Relaxed surfaces of LuAlGa2 (Cmcm)

Miller indices refer to the conventional cell with roughly a = 6.2 Å, b = 10.7 Å, c = 4.5 Å. A slab's termination, or an adsorbate's site, needn't be the most stable one. Unless it was free, the lattice is the bulk crystal's, which may come from another functional.

A (010) slab (6 Al, 12 Ga and 6 Lu atoms), relaxed in r2SCAN:
24
Lattice="4.494 0 0 0 6.1504 0 0 0 29.3821" pbc="T T F"
Ga 1.124 1.42 7.642
Ga 1.124 4.73 7.642
Al 3.371 0 7.983
Lu 3.371 3.075 8.503
Lu 1.124 0 10.404
Al 1.124 3.075 10.483
Ga 3.371 1.704 11.208
Ga 3.371 4.446 11.208
Ga 1.124 1.678 12.894
Ga 1.124 4.472 12.894
Al 3.371 3.075 13.571
Lu 3.371 0 13.803
Lu 1.124 3.075 15.579
Al 1.124 0 15.811
Ga 3.371 1.397 16.488
Ga 3.371 4.754 16.488
Ga 1.124 1.371 18.174
Ga 1.124 4.78 18.174
Al 3.371 0 18.899
Lu 3.371 3.075 18.978
Lu 1.124 0 20.88
Al 1.124 3.075 21.399
Ga 3.371 1.655 21.74
Ga 3.371 4.495 21.74

A (001) slab (6 Al, 12 Ga and 6 Lu atoms), relaxed in r2SCAN:
24
Lattice="6.1042 0 0 -3.0058 5.3129 0 0 0 26.4751" pbc="T T F"
Al -1.605 4.496 7.426
Ga 0.064 1.706 7.467
Ga 1.645 4.417 7.467
Lu 3.086 1.76 7.707
Ga 1.419 0.734 9.808
Al 4.86 0.726 9.806
Ga 3.159 3.717 9.808
Lu 0.079 3.514 9.912
Ga -0.012 1.592 12.116
Lu 3.061 1.775 12.065
Ga 1.707 4.539 12.116
Al -1.702 4.553 12.088
Ga 1.391 0.774 14.36
Al 4.801 0.76 14.387
Lu 0.038 3.538 14.41
Ga 3.11 3.721 14.36
Lu 3.02 1.799 16.563
Ga -0.06 1.596 16.667
Al -1.761 4.587 16.669
Ga 1.68 4.579 16.667
Lu 0.013 3.552 18.768
Al 4.704 0.817 19.049
Ga 1.453 0.896 19.008
Ga 3.035 3.607 19.008

A (110) slab (6 Al, 12 Ga and 6 Lu atoms), relaxed in r2SCAN:
24
Lattice="4.494 0 0 0 6.1042 0 0 0 29.4357" pbc="T T F"
Ga 3.371 6.075 7.706
Lu 3.371 3.064 7.862
Ga 1.124 1.409 8.584
Al 1.124 4.84 8.584
Al 3.371 1.285 10.186
Ga 3.371 4.694 10.213
Ga 1.124 0.028 11.035
Lu 1.124 3.055 11.222
Lu 3.371 6.054 12.939
Ga 3.371 2.975 13.091
Ga 1.124 4.436 13.948
Al 1.124 1.69 13.959
Ga 3.371 1.575 15.487
Al 3.371 4.321 15.476
Ga 1.124 3.037 16.345
Lu 1.124 6.062 16.497
Lu 3.371 2.956 18.213
Ga 3.371 5.984 18.401
Ga 1.124 1.317 19.223
Al 1.124 4.726 19.249
Al 3.371 1.172 20.851
Ga 3.371 4.603 20.852
Lu 1.124 2.948 21.574
Ga 1.124 6.041 21.73

A (221) slab (10 Al, 20 Ga and 10 Lu atoms), relaxed in r2SCAN:
40
Lattice="6.1042 0 0 3.0058 10.4409 0 0 0 25.0433" pbc="T T F"
Ga 5.969 1.859 7.504
Ga 4.41 6.748 7.782
Al 7.403 6.699 7.807
Lu 2.911 1.519 7.875
Ga 1.372 4.047 7.964
Al 4.607 4.095 7.972
Ga 6.018 8.984 7.952
Lu 2.946 9.3 8.164
Ga 5.939 5.47 9.977
Ga 1.574 0.191 10.142
Al 4.279 0.17 10.131
Lu 2.919 5.461 10.161
Al 4.7 7.905 10.246
Ga 7.422 7.902 10.271
Lu 6.05 2.619 10.498
Ga 3.021 2.578 10.559
Ga 5.971 9.359 12.158
Lu 2.943 9.319 12.313
Al 4.326 4.086 12.447
Ga 1.587 4.08 12.452
Al 1.685 1.321 12.596
Ga 4.424 1.327 12.591
Lu 6.075 6.529 12.73
Ga 3.047 6.489 12.885
Ga 2.99 2.829 14.484
Lu 6.066 2.788 14.545
Al 4.317 7.943 14.797
Ga 7.7 7.946 14.772
Al 1.733 5.237 14.913
Ga 4.437 5.216 14.901
Lu 6.099 10.387 14.883
Ga 3.078 10.378 15.067
Lu 6.071 6.548 16.879
Al 1.404 1.312 17.071
Ga 4.64 1.36 17.079
Ga 2.999 6.864 17.091
Lu 3.101 3.889 17.168
Al 7.719 9.149 17.236
Ga 4.607 9.1 17.262
Ga 6.146 3.548 17.54
